Relaxed structures from a DFT study of these cases:
- Mo(CO)6 adsorbed on a full inhibitor layer of benzotriazole (bound by benzotriazole + OH* → C6H4N3* + H2O; 3.6 per nm²) on amorphous Al2O3 with 7.2 OH per nm²
- the reaction [C6H4N3]* + Mo(CO)6 → [C6H4N3]Mo(CO)5* + CO at a full inhibitor layer of benzotriazole (bound by benzotriazole + OH* → C6H4N3* + H2O; 3.6 per nm²) on amorphous Al2O3 with 7.2 OH per nm²
- the reaction Mo(CO)6 → Mo(CO)5* + CO at a full inhibitor layer of benzotriazole (bound by benzotriazole + OH* → C6H4N3* + H2O; 3.6 per nm²) on amorphous Al2O3 with 7.2 OH per nm²
- Mo(CO)6 adsorbed on a full inhibitor layer of benzotriazole (bound by benzotriazole + OH* → C6H4N3* + H2O; 3.6 per nm²), less one molecule per cell, on amorphous Al2O3 with 7.2 OH per nm²
- the reaction Mo(CO)6 → Mo(CO)5* + CO at a full inhibitor layer of benzotriazole (bound by benzotriazole + OH* → C6H4N3* + H2O; 3.6 per nm²), less one molecule per cell, on amorphous Al2O3 with 7.2 OH per nm²
- the reaction [C6H4N3]* + Mo(CO)6 → [C6H4N3]Mo(CO)5* + CO at a full inhibitor layer of benzotriazole (bound by benzotriazole + OH* → C6H4N3* + H2O; 3.6 per nm²), less one molecule per cell, on amorphous Al2O3 with 7.2 OH per nm²

They can include metastable forms and reference structures, such as a clean host or a free molecule. Learned potentials proposed many of the starting structures, and made any amorphous part.

A slab (Al36C29H26MoN12O62), relaxed in r2SCAN+rVV10 with the first 52 atoms held:
166
Lattice="10.3634 0 0 -0.0736 10.699 0 0 0 32.5" pbc="T T F"
H 0.559 4.656 6
H 9.607 0.713 6.199
H 5.632 10.403 6.731
O 0.467 5.129 6.829
O 9.748 10.666 6.761
H 9.216 6.821 7.071
O 5.081 10.394 7.52
H 5.85 3.325 7.611
H 1.074 0.032 7.696
O 8.667 6.339 7.703
O 9.895 2.857 7.856
O 7.309 9.059 7.923
O 7.394 1.112 8.008
O 5.21 2.731 8.013
O 2.407 3.369 8.13
Al 9.449 4.684 8.081
Al 1.776 5.05 8.104
O 2.843 6.349 8.106
Al 8.641 10.293 8.097
O 1.708 0.529 8.281
Al 1.059 2.227 8.485
Al 5.694 1.061 8.626
O 7.882 4.029 8.639
O 9.609 8.793 8.656
Al 8.473 2.212 8.85
Al 5.698 9.097 8.78
Al 8.071 7.672 8.858
O 3.776 9.044 9.201
Al 3.864 3.176 9.336
O 0.419 4.942 9.326
O 9.387 0.712 9.424
Al 3.141 7.388 9.432
O 4.031 1.361 9.509
O 6.329 7.542 9.528
Al 2.936 10.63 9.5
O 5.972 10.427 9.972
Al 6.879 4.149 10.114
O 0.801 2.328 10.245
O 5.134 4.168 10.174
Al 10.305 8.272 10.16
O 1.593 7.613 10.329
O 9.011 7.104 10.36
O 7.605 2.534 10.503
O 2.728 4.054 10.619
Al 0.226 0.58 10.739
O 4.096 6.629 10.674
Al 0.954 4.024 10.781
O 1.936 10.629 10.955
O 7.274 5.504 11.122
Al 5.875 6.843 11.183
O 9.971 9.604 11.252
Al 4.009 4.947 11.604
Al 8.88 5.936 11.688
Al 5.925 10.14 11.678
O 10.091 4.6 11.954
Al 8.059 1.788 12.069
Al 1.978 7.302 12.11
O 9.8 1.351 12.188
O 6.359 8.405 12.15
O 7.173 0.369 12.485
O 2.475 5.667 12.567
O 5.229 5.959 12.62
O 0.26 7.519 12.719
Al 2.539 10.402 12.685
O 4.429 10.49 12.652
O 4.499 3.547 12.758
Al 10.053 9.212 12.914
O 2.729 8.555 13.123
O 7.577 3.028 13.187
O 2.345 1.429 13.337
O 8.672 6.031 13.488
O 0.875 10.275 13.536
Al 0.437 1.28 13.682
Al 5.987 3.277 13.77
Al 9.853 4.439 13.799
Al 7.023 8.467 13.8
Al 3.491 2.606 13.863
O 8.761 8.835 14.061
Al 5.131 0.11 14.312
O 0.258 2.926 14.291
Al 2.347 5.343 14.307
Al 5.147 6.103 14.328
O 5.039 1.854 14.495
Al 10.012 7.096 14.477
O 0.653 5.611 14.562
O 6.515 7.116 14.782
O 6.502 9.879 14.763
O 9.371 0.915 14.927
O 2.86 3.827 14.911
O 6.086 4.683 14.875
O 3.52 6.599 14.87
Al 7.669 5.616 15.036
Al 2.78 8.278 15.005
O 0.946 8.173 15.237
O 3.783 9.842 15.236
O 8.782 4.242 15.26
Al 8.084 10.453 15.413
Al 9.386 2.602 15.622
O 8.88 6.74 15.906
H 0.635 8.801 15.942
H 1.909 3.508 16.077
H 3.923 9.924 16.215
H 8.59 7.505 16.418
N 7.17 1.105 16.525
N 7.852 2.244 16.691
H 0.671 6.155 16.831
N 8.747 9.502 16.921
N 1.417 3.328 17.02
N 2.862 8.084 17.037
N 5.998 1.126 17.111
N 0.243 2.686 17.143
N 10.087 9.689 17.202
C 7.093 3.062 17.442
H 6.064 8.679 17.632
C 5.906 2.356 17.704
H 8.275 4.861 17.738
N 3.664 8.881 17.734
O 2.462 0.747 17.831
C 1.051 6.464 17.79
C 7.339 4.351 17.929
C 2.142 7.33 17.928
N 2.019 3.609 18.124
C 8.157 9.079 18.08
C 6.86 8.652 18.366
N -0.019 9.434 18.442
C 0.093 2.513 18.49
C 4.899 2.965 18.462
H 3.973 2.471 18.676
C 6.335 4.919 18.679
H 8.653 1.337 18.848
C 2.908 0.519 18.862
C 5.125 4.239 18.926
H 9.937 5.394 18.886
C 0.443 6.036 18.949
N 3.514 8.694 19.034
C 9.18 9.047 19.046
C 1.216 3.121 19.096
H 6.48 5.909 19.088
C 2.587 7.709 19.204
C 9.495 1.861 19.271
H 4.347 4.737 19.493
C 6.639 8.203 19.654
H 5.647 7.86 19.918
C 5.686 0.305 20.17
O 6.751 0.736 20.189
C 0.936 6.364 20.226
C 2.025 7.191 20.375
C 8.929 8.619 20.354
C 1.395 3.145 20.484
Mo 3.699 10.421 20.547
C 9.686 1.885 20.635
C 7.649 8.191 20.636
H 2.259 3.621 20.927
H 0.438 5.963 21.1
H 9.712 8.61 21.097
C 0.429 2.526 21.239
H 8.967 1.378 21.265
H 2.403 7.465 21.351
C 1.882 10.146 21.417
H 7.406 7.84 21.631
C 3.819 1.311 21.704
C 4.473 9.223 21.989
O 0.931 10.107 22.062
H 0.526 2.499 22.317
O 3.868 2.248 22.38
O 4.896 8.508 22.782

A slab (Al36C24H23MoN9O64), relaxed in r2SCAN+rVV10 with the first 52 atoms held:
157
Lattice="10.3634 0 0 -0.0736 10.699 0 0 0 32.5" pbc="T T F"
H 0.559 4.656 6
H 9.607 0.713 6.199
H 5.632 10.403 6.731
O 0.467 5.129 6.829
O 9.748 10.666 6.761
H 9.216 6.821 7.071
O 5.081 10.394 7.52
H 5.85 3.325 7.611
H 1.074 0.032 7.696
O 8.667 6.339 7.703
O 9.895 2.857 7.856
O 7.309 9.059 7.923
O 7.394 1.112 8.008
O 5.21 2.731 8.013
O 2.407 3.369 8.13
Al 9.449 4.684 8.081
Al 1.776 5.05 8.104
O 2.843 6.349 8.106
Al 8.641 10.293 8.097
O 1.708 0.529 8.281
Al 1.059 2.227 8.485
Al 5.694 1.061 8.626
O 7.882 4.029 8.639
O 9.609 8.793 8.656
Al 8.473 2.212 8.85
Al 5.698 9.097 8.78
Al 8.071 7.672 8.858
O 3.776 9.044 9.201
Al 3.864 3.176 9.336
O 0.419 4.942 9.326
O 9.387 0.712 9.424
Al 3.141 7.388 9.432
O 4.031 1.361 9.509
O 6.329 7.542 9.528
Al 2.936 10.63 9.5
O 5.972 10.427 9.972
Al 6.879 4.149 10.114
O 0.801 2.328 10.245
O 5.134 4.168 10.174
Al 10.305 8.272 10.16
O 1.593 7.613 10.329
O 9.011 7.104 10.36
O 7.605 2.534 10.503
O 2.728 4.054 10.619
Al 0.226 0.58 10.739
O 4.096 6.629 10.674
Al 0.954 4.024 10.781
O 1.936 10.629 10.955
O 7.274 5.504 11.122
Al 5.875 6.843 11.183
O 9.971 9.604 11.252
Al 4.009 4.947 11.604
Al 5.904 10.145 11.649
Al 8.882 5.924 11.687
O 10.093 4.595 11.958
Al 8.032 1.814 12.088
Al 1.995 7.299 12.106
O 6.368 8.429 12.13
O 9.759 1.324 12.191
O 7.002 0.489 12.539
O 4.405 10.54 12.533
O 2.488 5.669 12.581
O 5.233 5.974 12.623
Al 2.554 10.434 12.705
O 4.518 3.568 12.772
O 0.292 7.525 12.764
Al 10.079 9.213 12.916
O 2.748 8.561 13.087
O 7.613 3.08 13.211
O 2.317 1.483 13.315
O 8.687 6.021 13.49
O 0.886 10.284 13.555
Al 0.407 1.284 13.689
Al 6.009 3.32 13.798
Al 9.812 4.431 13.822
Al 7.021 8.483 13.784
Al 3.501 2.618 13.863
O 8.756 8.878 14.031
Al 5.241 0.187 14.134
O 0.174 2.912 14.315
Al 2.351 5.352 14.325
Al 5.154 6.127 14.332
O 5.072 1.893 14.513
Al 10.065 7.06 14.51
O 0.654 5.565 14.577
O 6.507 9.893 14.724
O 6.527 7.137 14.759
O 9.342 0.89 14.929
O 2.844 3.822 14.923
O 6.094 4.721 14.905
O 3.529 6.629 14.884
Al 2.869 8.366 14.947
O 3.722 10.052 14.966
Al 7.687 5.678 15.051
O 8.739 4.265 15.328
O 1.026 8.127 15.286
Al 8.162 10.307 15.402
Al 9.242 2.587 15.61
O 8.907 6.788 15.907
H 3.686 10.304 15.945
H 1.871 3.238 15.977
H 0.777 8.472 16.154
H 8.664 7.667 16.318
N 7.355 0.843 16.684
N 7.668 2.149 16.67
O 8.657 9.2 16.677
N 1.474 2.802 16.886
N 3.155 8.466 16.923
N 0.19 2.471 17.102
H 2.64 5.609 17.22
N 3.436 9.691 17.441
H 8.291 9.437 17.532
N 6.459 0.525 17.572
C 6.9 2.731 17.627
H 7.414 4.838 17.693
N 2.29 2.58 17.867
O 6.394 7.351 17.931
C 3.096 7.604 17.976
C 6.813 4.04 18.11
C 2.824 6.235 18.084
C 6.14 1.687 18.205
C 0.182 1.981 18.374
O 0.474 9.109 18.65
C 7.193 7.421 18.744
N 3.57 9.673 18.729
C 1.515 2.057 18.847
H 8.493 1.438 18.901
C 3.365 8.382 19.125
C 9.524 1.505 19.211
C 5.955 4.249 19.167
O 9.984 4.893 19.243
C 9.979 8.593 19.195
C 5.294 1.908 19.295
C 2.818 5.696 19.356
H 2.612 4.64 19.47
H 5.823 5.248 19.56
C 9.482 5.841 19.63
H 4.739 1.076 19.708
C 5.22 3.198 19.763
C 1.864 1.666 20.147
Mo 8.556 7.564 20.28
C 3.366 7.822 20.405
C 9.882 1.152 20.493
H 2.887 1.718 20.485
C 3.083 6.474 20.503
H 4.581 3.438 20.605
C 7.517 9.246 20.821
C 0.85 1.223 20.958
O 6.879 10.15 21.108
H 9.111 0.817 21.174
H 3.567 8.432 21.279
H 3.066 5.997 21.477
C 7.327 6.46 21.492
C 9.852 7.76 21.86
H 1.067 0.92 21.975
O 6.676 5.848 22.205
O 0.199 7.895 22.745

A slab (Al36C24H23MoN9O64), relaxed in r2SCAN+rVV10 with the first 52 atoms held:
157
Lattice="10.3634 0 0 -0.0736 10.699 0 0 0 32.5" pbc="T T F"
H 0.559 4.656 6
H 9.607 0.713 6.199
H 5.632 10.403 6.731
O 0.467 5.129 6.829
O 9.748 10.666 6.761
H 9.216 6.821 7.071
O 5.081 10.394 7.52
H 5.85 3.325 7.611
H 1.074 0.032 7.696
O 8.667 6.339 7.703
O 9.895 2.857 7.856
O 7.309 9.059 7.923
O 7.394 1.112 8.008
O 5.21 2.731 8.013
O 2.407 3.369 8.13
Al 9.449 4.684 8.081
Al 1.776 5.05 8.104
O 2.843 6.349 8.106
Al 8.641 10.293 8.097
O 1.708 0.529 8.281
Al 1.059 2.227 8.485
Al 5.694 1.061 8.626
O 7.882 4.029 8.639
O 9.609 8.793 8.656
Al 8.473 2.212 8.85
Al 5.698 9.097 8.78
Al 8.071 7.672 8.858
O 3.776 9.044 9.201
Al 3.864 3.176 9.336
O 0.419 4.942 9.326
O 9.387 0.712 9.424
Al 3.141 7.388 9.432
O 4.031 1.361 9.509
O 6.329 7.542 9.528
Al 2.936 10.63 9.5
O 5.972 10.427 9.972
Al 6.879 4.149 10.114
O 0.801 2.328 10.245
O 5.134 4.168 10.174
Al 10.305 8.272 10.16
O 1.593 7.613 10.329
O 9.011 7.104 10.36
O 7.605 2.534 10.503
O 2.728 4.054 10.619
Al 0.226 0.58 10.739
O 4.096 6.629 10.674
Al 0.954 4.024 10.781
O 1.936 10.629 10.955
O 7.274 5.504 11.122
Al 5.875 6.843 11.183
O 9.971 9.604 11.252
Al 4.009 4.947 11.604
Al 8.882 5.927 11.687
Al 5.901 10.145 11.653
O 10.09 4.598 11.951
Al 8.03 1.814 12.089
Al 1.997 7.294 12.105
O 6.372 8.433 12.139
O 9.756 1.318 12.19
O 6.993 0.494 12.543
O 2.487 5.657 12.58
O 5.232 5.973 12.617
O 4.405 10.533 12.556
O 0.296 7.512 12.748
Al 2.551 10.422 12.698
O 4.492 3.591 12.813
Al 10.091 9.202 12.913
O 2.75 8.554 13.095
O 7.6 3.101 13.181
O 2.321 1.467 13.312
O 8.682 6.022 13.487
O 0.891 10.28 13.551
Al 0.395 1.279 13.7
Al 6.016 3.325 13.809
Al 9.793 4.424 13.812
Al 7.045 8.491 13.792
Al 3.522 2.563 13.851
O 8.785 8.845 14.034
Al 5.269 0.166 14.156
O 0.179 2.92 14.29
Al 2.334 5.36 14.318
Al 5.161 6.138 14.325
O 5.083 1.882 14.51
Al 10.048 7.063 14.504
O 0.646 5.561 14.571
O 6.562 9.905 14.744
O 6.53 7.142 14.753
O 9.361 0.901 14.935
O 2.811 3.78 14.933
O 6.085 4.727 14.905
O 3.525 6.598 14.876
Al 2.865 8.353 14.963
O 3.794 9.994 15.022
Al 7.686 5.676 15.058
O 8.73 4.257 15.312
O 1.019 8.119 15.274
Al 8.207 10.315 15.449
Al 9.291 2.603 15.655
H 2.171 3.329 15.694
O 8.905 6.774 15.91
H 3.843 10.177 16.021
H 0.742 8.501 16.119
H 8.693 7.649 16.342
N 7.424 0.838 16.736
N 7.678 2.158 16.672
O 8.78 9.199 16.678
N 1.531 2.63 16.798
N 3.121 8.379 16.928
N 0.217 2.48 17.108
H 2.027 5.679 17.121
N 3.637 9.503 17.487
N 6.522 0.513 17.615
C 6.854 2.74 17.585
H 7.239 4.88 17.589
H 8.529 9.462 17.567
N 2.329 2.228 17.738
O 6.323 7.444 17.816
C 2.937 7.486 17.941
C 6.664 4.062 18.004
C 2.408 6.192 17.996
C 6.133 1.683 18.187
C 0.19 1.942 18.364
C 7.04 7.519 18.702
C 1.538 1.782 18.754
N 3.803 9.395 18.766
O 0.402 8.976 18.892
H 8.474 1.757 19.005
C 5.736 4.269 19.001
C 3.38 8.141 19.111
C 9.514 1.609 19.246
C 5.232 1.902 19.23
C 2.36 5.585 19.235
H 1.965 4.579 19.314
H 5.521 5.279 19.33
C 9.842 8.521 19.383
O 9.559 4.812 19.509
C 5.039 3.205 19.619
H 4.73 1.052 19.668
C 9.106 5.81 19.822
C 1.88 1.275 20.015
H 2.91 1.128 20.296
H 4.333 3.439 20.406
C 2.813 6.235 20.403
C 3.325 7.517 20.36
Mo 8.264 7.609 20.353
C 9.871 1.142 20.493
C 7.326 9.377 20.824
C 0.852 0.966 20.874
O 6.758 10.33 21.092
H 9.089 0.918 21.208
H 3.662 8.029 21.254
H 2.753 5.712 21.351
C 6.853 6.602 21.446
H 1.075 0.582 21.863
C 9.436 7.711 22.036
O 6.1 6.03 22.087
O 10.086 7.782 22.971

A slab (Al36C24H23MoN9O64), relaxed in r2SCAN+rVV10 with the first 52 atoms held:
157
Lattice="10.3634 0 0 -0.0736 10.699 0 0 0 32.5" pbc="T T F"
H 0.559 4.656 6
H 9.607 0.713 6.199
H 5.632 10.403 6.731
O 0.467 5.129 6.829
O 9.748 10.666 6.761
H 9.216 6.821 7.071
O 5.081 10.394 7.52
H 5.85 3.325 7.611
H 1.074 0.032 7.696
O 8.667 6.339 7.703
O 9.895 2.857 7.856
O 7.309 9.059 7.923
O 7.394 1.112 8.008
O 5.21 2.731 8.013
O 2.407 3.369 8.13
Al 9.449 4.684 8.081
Al 1.776 5.05 8.104
O 2.843 6.349 8.106
Al 8.641 10.293 8.097
O 1.708 0.529 8.281
Al 1.059 2.227 8.485
Al 5.694 1.061 8.626
O 7.882 4.029 8.639
O 9.609 8.793 8.656
Al 8.473 2.212 8.85
Al 5.698 9.097 8.78
Al 8.071 7.672 8.858
O 3.776 9.044 9.201
Al 3.864 3.176 9.336
O 0.419 4.942 9.326
O 9.387 0.712 9.424
Al 3.141 7.388 9.432
O 4.031 1.361 9.509
O 6.329 7.542 9.528
Al 2.936 10.63 9.5
O 5.972 10.427 9.972
Al 6.879 4.149 10.114
O 0.801 2.328 10.245
O 5.134 4.168 10.174
Al 10.305 8.272 10.16
O 1.593 7.613 10.329
O 9.011 7.104 10.36
O 7.605 2.534 10.503
O 2.728 4.054 10.619
Al 0.226 0.58 10.739
O 4.096 6.629 10.674
Al 0.954 4.024 10.781
O 1.936 10.629 10.955
O 7.274 5.504 11.122
Al 5.875 6.843 11.183
O 9.971 9.604 11.252
Al 4.009 4.947 11.604
Al 5.901 10.144 11.649
Al 8.883 5.925 11.686
O 10.093 4.596 11.958
Al 8.031 1.813 12.088
Al 1.995 7.298 12.106
O 6.368 8.43 12.131
O 9.759 1.324 12.19
O 7.001 0.487 12.539
O 4.404 10.537 12.538
O 2.489 5.668 12.582
O 5.232 5.974 12.623
Al 2.553 10.433 12.703
O 4.517 3.566 12.772
O 0.291 7.523 12.757
Al 10.081 9.211 12.915
O 2.745 8.562 13.089
O 7.611 3.076 13.213
O 2.317 1.48 13.317
O 8.685 6.025 13.488
O 0.884 10.284 13.556
Al 0.406 1.285 13.689
Al 6.007 3.318 13.798
Al 9.814 4.434 13.821
Al 7.024 8.483 13.783
Al 3.502 2.616 13.864
O 8.761 8.87 14.032
Al 5.247 0.184 14.137
O 0.173 2.913 14.315
Al 2.35 5.35 14.327
Al 5.15 6.128 14.332
O 5.072 1.89 14.514
Al 10.058 7.063 14.507
O 0.653 5.569 14.577
O 6.516 9.892 14.728
O 6.524 7.137 14.756
O 9.339 0.892 14.928
O 2.842 3.819 14.922
O 6.09 4.721 14.902
O 3.525 6.629 14.886
Al 7.681 5.678 15.046
Al 2.862 8.365 14.952
O 3.738 10.037 14.981
O 8.736 4.268 15.322
O 1.017 8.129 15.28
Al 8.168 10.306 15.409
Al 9.23 2.589 15.601
O 8.901 6.785 15.909
H 1.856 3.214 15.98
H 3.719 10.282 15.961
H 0.747 8.508 16.128
H 8.669 7.66 16.326
N 7.35 0.846 16.685
N 7.656 2.155 16.657
O 8.707 9.213 16.678
N 1.458 2.778 16.883
N 3.124 8.46 16.933
N 0.167 2.484 17.104
H 2.469 5.632 17.206
N 3.456 9.667 17.459
N 6.437 0.536 17.557
C 6.862 2.747 17.588
H 7.365 4.86 17.646
H 8.399 9.464 17.551
O 6.299 7.438 17.839
N 2.271 2.538 17.862
C 3.02 7.595 17.98
C 6.754 4.063 18.051
C 2.678 6.241 18.076
C 6.096 1.707 18.163
C 0.148 2.001 18.379
C 7.062 7.515 18.685
N 3.582 9.636 18.748
C 1.484 2.041 18.847
O 0.413 9.091 18.796
H 8.446 1.526 18.915
C 5.86 4.282 19.076
C 3.315 8.353 19.135
C 9.479 1.558 19.22
C 5.214 1.939 19.222
C 2.633 5.696 19.345
C 9.874 8.605 19.298
H 5.707 5.286 19.448
H 2.372 4.651 19.454
O 9.766 4.915 19.458
H 4.654 1.107 19.627
C 5.112 3.237 19.664
C 9.256 5.886 19.768
C 1.825 1.646 20.148
Mo 8.34 7.654 20.297
C 3.278 7.786 20.412
C 9.83 1.2 20.503
H 2.849 1.669 20.487
H 4.439 3.487 20.475
C 2.926 6.453 20.498
C 7.343 9.39 20.737
C 0.8 1.236 20.965
O 6.742 10.329 20.986
H 9.052 0.892 21.188
H 3.502 8.378 21.291
C 6.979 6.633 21.439
H 2.876 5.972 21.469
H 1.011 0.932 21.983
C 9.514 7.841 21.966
O 6.246 6.071 22.111
O 10.159 7.965 22.901

A slab (Al36C18H23N9O58), relaxed in r2SCAN+rVV10 with the first 52 atoms held:
144
Lattice="10.3634 0 0 -0.0736 10.699 0 0 0 30" pbc="T T F"
H 0.559 4.656 6
H 9.607 0.713 6.199
H 5.632 10.403 6.731
O 0.467 5.129 6.829
O 9.748 10.666 6.761
H 9.216 6.821 7.071
O 5.081 10.394 7.52
H 5.85 3.325 7.611
H 1.074 0.032 7.696
O 8.667 6.339 7.703
O 9.895 2.857 7.856
O 7.309 9.059 7.923
O 7.394 1.112 8.008
O 5.21 2.731 8.013
O 2.407 3.369 8.13
Al 9.449 4.684 8.081
Al 1.776 5.05 8.104
O 2.843 6.349 8.106
Al 8.641 10.293 8.097
O 1.708 0.529 8.281
Al 1.059 2.227 8.485
Al 5.694 1.061 8.626
O 7.882 4.029 8.639
O 9.609 8.793 8.656
Al 8.473 2.212 8.85
Al 5.698 9.097 8.78
Al 8.071 7.672 8.858
O 3.776 9.044 9.201
Al 3.864 3.176 9.336
O 0.419 4.942 9.326
O 9.387 0.712 9.424
Al 3.141 7.388 9.432
O 4.031 1.361 9.509
O 6.329 7.542 9.528
Al 2.936 10.63 9.5
O 5.972 10.427 9.972
Al 6.879 4.149 10.114
O 0.801 2.328 10.245
O 5.134 4.168 10.174
Al 10.305 8.272 10.16
O 1.593 7.613 10.329
O 9.011 7.104 10.36
O 7.605 2.534 10.503
O 2.728 4.054 10.619
Al 0.226 0.58 10.739
O 4.096 6.629 10.674
Al 0.954 4.024 10.781
O 1.936 10.629 10.955
O 7.274 5.504 11.122
Al 5.875 6.843 11.183
O 9.971 9.604 11.252
Al 4.009 4.947 11.604
Al 5.901 10.134 11.644
Al 8.884 5.929 11.69
O 10.091 4.594 11.956
Al 8.017 1.815 12.094
Al 1.988 7.293 12.099
O 6.382 8.43 12.138
O 9.743 1.317 12.191
O 4.404 10.534 12.508
O 6.949 0.511 12.566
O 2.493 5.671 12.586
O 5.232 5.981 12.628
O 0.278 7.506 12.735
Al 2.564 10.436 12.707
O 4.508 3.575 12.772
Al 10.089 9.201 12.916
O 2.738 8.558 13.072
O 7.602 3.089 13.202
O 2.317 1.487 13.313
O 8.675 6.016 13.492
O 0.89 10.284 13.549
Al 0.407 1.278 13.683
Al 6 3.33 13.792
Al 9.813 4.427 13.816
Al 7.035 8.474 13.797
Al 3.495 2.625 13.872
O 8.774 8.844 14.038
Al 5.295 0.206 14.089
O 0.184 2.908 14.304
Al 2.348 5.369 14.333
Al 5.146 6.136 14.339
O 5.072 1.901 14.505
Al 10.038 7.059 14.495
O 0.646 5.569 14.569
O 6.533 9.888 14.736
O 6.522 7.136 14.778
O 9.339 0.883 14.931
O 2.85 3.84 14.932
O 6.084 4.723 14.906
O 3.522 6.652 14.9
Al 2.85 8.39 14.93
O 3.747 10.06 14.909
Al 7.68 5.662 15.059
O 0.996 8.131 15.24
O 8.743 4.25 15.316
Al 8.162 10.314 15.454
Al 9.272 2.579 15.607
O 8.899 6.769 15.91
H 3.632 10.379 15.857
H 1.88 3.361 16.035
H 0.704 8.544 16.064
H 8.681 7.631 16.35
N 7.299 0.894 16.669
N 7.738 2.164 16.703
O 8.768 9.228 16.702
N 3.006 8.602 16.903
N 1.451 2.987 16.959
N 0.214 2.485 17.092
H 2.542 5.761 17.327
N 3.144 9.877 17.357
N 6.303 0.667 17.478
C 6.974 2.813 17.613
H 8.56 9.449 17.612
H 7.744 4.842 17.779
N 2.206 2.909 18.007
C 2.745 7.827 17.992
C 6.057 1.854 18.102
C 7.003 4.122 18.11
C 2.514 6.455 18.157
C 0.174 2.019 18.372
N 3.003 9.968 18.642
H 8.585 1.097 18.715
C 1.436 2.305 18.945
C 9.553 1.349 19.117
C 5.119 2.178 19.087
C 6.07 4.427 19.078
C 2.743 8.706 19.099
H 4.408 1.431 19.417
C 2.269 6.015 19.443
H 6.04 5.428 19.491
C 5.142 3.472 19.555
H 2.086 4.961 19.607
C 1.739 1.97 20.271
H 4.425 3.792 20.302
C 9.874 1.014 20.412
C 2.496 8.244 20.396
C 2.255 6.893 20.547
H 2.706 2.196 20.698
H 9.137 0.493 21.012
C 0.762 1.326 20.99
H 2.492 8.926 21.237
H 2.05 6.49 21.532
H 0.951 1.039 22.017

A slab (Al36C24H23MoN9O64), relaxed in r2SCAN+rVV10 with the first 52 atoms held:
157
Lattice="10.3634 0 0 -0.0736 10.699 0 0 0 32.5" pbc="T T F"
H 0.559 4.656 6
H 9.607 0.713 6.199
H 5.632 10.403 6.731
O 0.467 5.129 6.829
O 9.748 10.666 6.761
H 9.216 6.821 7.071
O 5.081 10.394 7.52
H 5.85 3.325 7.611
H 1.074 0.032 7.696
O 8.667 6.339 7.703
O 9.895 2.857 7.856
O 7.309 9.059 7.923
O 7.394 1.112 8.008
O 5.21 2.731 8.013
O 2.407 3.369 8.13
Al 9.449 4.684 8.081
Al 1.776 5.05 8.104
O 2.843 6.349 8.106
Al 8.641 10.293 8.097
O 1.708 0.529 8.281
Al 1.059 2.227 8.485
Al 5.694 1.061 8.626
O 7.882 4.029 8.639
O 9.609 8.793 8.656
Al 8.473 2.212 8.85
Al 5.698 9.097 8.78
Al 8.071 7.672 8.858
O 3.776 9.044 9.201
Al 3.864 3.176 9.336
O 0.419 4.942 9.326
O 9.387 0.712 9.424
Al 3.141 7.388 9.432
O 4.031 1.361 9.509
O 6.329 7.542 9.528
Al 2.936 10.63 9.5
O 5.972 10.427 9.972
Al 6.879 4.149 10.114
O 0.801 2.328 10.245
O 5.134 4.168 10.174
Al 10.305 8.272 10.16
O 1.593 7.613 10.329
O 9.011 7.104 10.36
O 7.605 2.534 10.503
O 2.728 4.054 10.619
Al 0.226 0.58 10.739
O 4.096 6.629 10.674
Al 0.954 4.024 10.781
O 1.936 10.629 10.955
O 7.274 5.504 11.122
Al 5.875 6.843 11.183
O 9.971 9.604 11.252
Al 4.009 4.947 11.604
Al 8.88 5.919 11.678
Al 5.914 10.149 11.653
O 10.091 4.592 11.954
Al 8.049 1.808 12.083
Al 2.002 7.308 12.108
O 6.372 8.426 12.122
O 9.779 1.321 12.207
O 7.067 0.452 12.515
O 4.415 10.548 12.543
O 2.483 5.674 12.577
O 5.233 5.971 12.618
Al 2.555 10.432 12.705
O 4.512 3.567 12.777
O 0.302 7.553 12.778
Al 10.066 9.236 12.919
O 2.761 8.564 13.092
O 7.612 3.064 13.211
O 2.32 1.474 13.325
O 8.696 6.039 13.472
O 0.892 10.274 13.568
Al 0.422 1.278 13.718
Al 6.007 3.31 13.796
Al 9.817 4.429 13.814
Al 7.028 8.492 13.77
Al 3.497 2.617 13.876
O 8.76 8.915 14.063
Al 5.206 0.172 14.167
O 0.169 2.91 14.327
Al 2.358 5.35 14.323
Al 5.161 6.121 14.328
O 5.068 1.887 14.512
Al 10.086 7.06 14.488
O 0.656 5.557 14.571
O 6.535 7.14 14.737
O 6.495 9.888 14.712
O 2.835 3.821 14.926
O 6.103 4.719 14.892
O 3.542 6.615 14.877
O 9.358 0.891 14.984
Al 7.684 5.685 15.025
Al 2.899 8.349 14.954
O 3.738 10.018 14.998
O 8.743 4.293 15.307
O 1.069 8.072 15.319
Al 8.134 10.333 15.405
Al 9.233 2.616 15.624
O 8.905 6.833 15.866
H 1.802 3.349 16.026
H 3.811 10.201 16.016
H 8.585 7.671 16.272
H 0.947 8.075 16.278
O 1.352 0.236 16.536
N 7.253 0.93 16.57
N 7.638 2.208 16.64
O 8.342 9.252 16.848
N 3.228 8.409 16.948
N 1.381 3.029 16.963
N 0.104 2.67 17.161
H 7.493 9.452 17.283
N 6.301 0.62 17.403
H 2.395 5.646 17.378
N 3.716 9.587 17.411
C 0.968 10.295 17.411
C 6.873 2.781 17.606
O 5.862 6.904 17.633
H 7.596 4.806 17.85
N 2.168 2.915 17.983
C 3.1 7.599 18.039
C 6.025 1.761 18.094
C 6.91 4.046 18.196
C 2.707 6.27 18.206
C 6.746 7.339 18.22
C 0.064 2.282 18.467
O 10.066 5.478 18.485
C 9.495 6.464 18.619
N 3.906 9.597 18.689
H 8.407 1.591 18.939
C 1.376 2.446 18.976
Mo 8.399 8.114 19.12
C 3.537 8.366 19.143
C 5.175 1.978 19.184
C 9.41 1.769 19.289
C 6.083 4.241 19.279
H 4.543 1.174 19.538
C 2.757 5.764 19.49
H 2.457 4.74 19.658
C 5.232 3.224 19.765
H 6.083 5.196 19.79
C 10.1 8.868 19.998
C 7.303 9.616 19.975
C 1.7 2.145 20.307
C 3.598 7.838 20.435
C 9.742 1.498 20.596
H 4.619 3.449 20.629
C 3.197 6.529 20.589
O 0.657 9.214 20.579
O 6.711 10.359 20.616
H 2.709 2.267 20.674
C 8.029 7.159 20.764
C 0.683 1.687 21.106
H 8.975 1.113 21.256
H 3.943 8.441 21.265
H 3.217 6.071 21.571
O 7.795 6.585 21.74
H 0.881 1.439 22.14
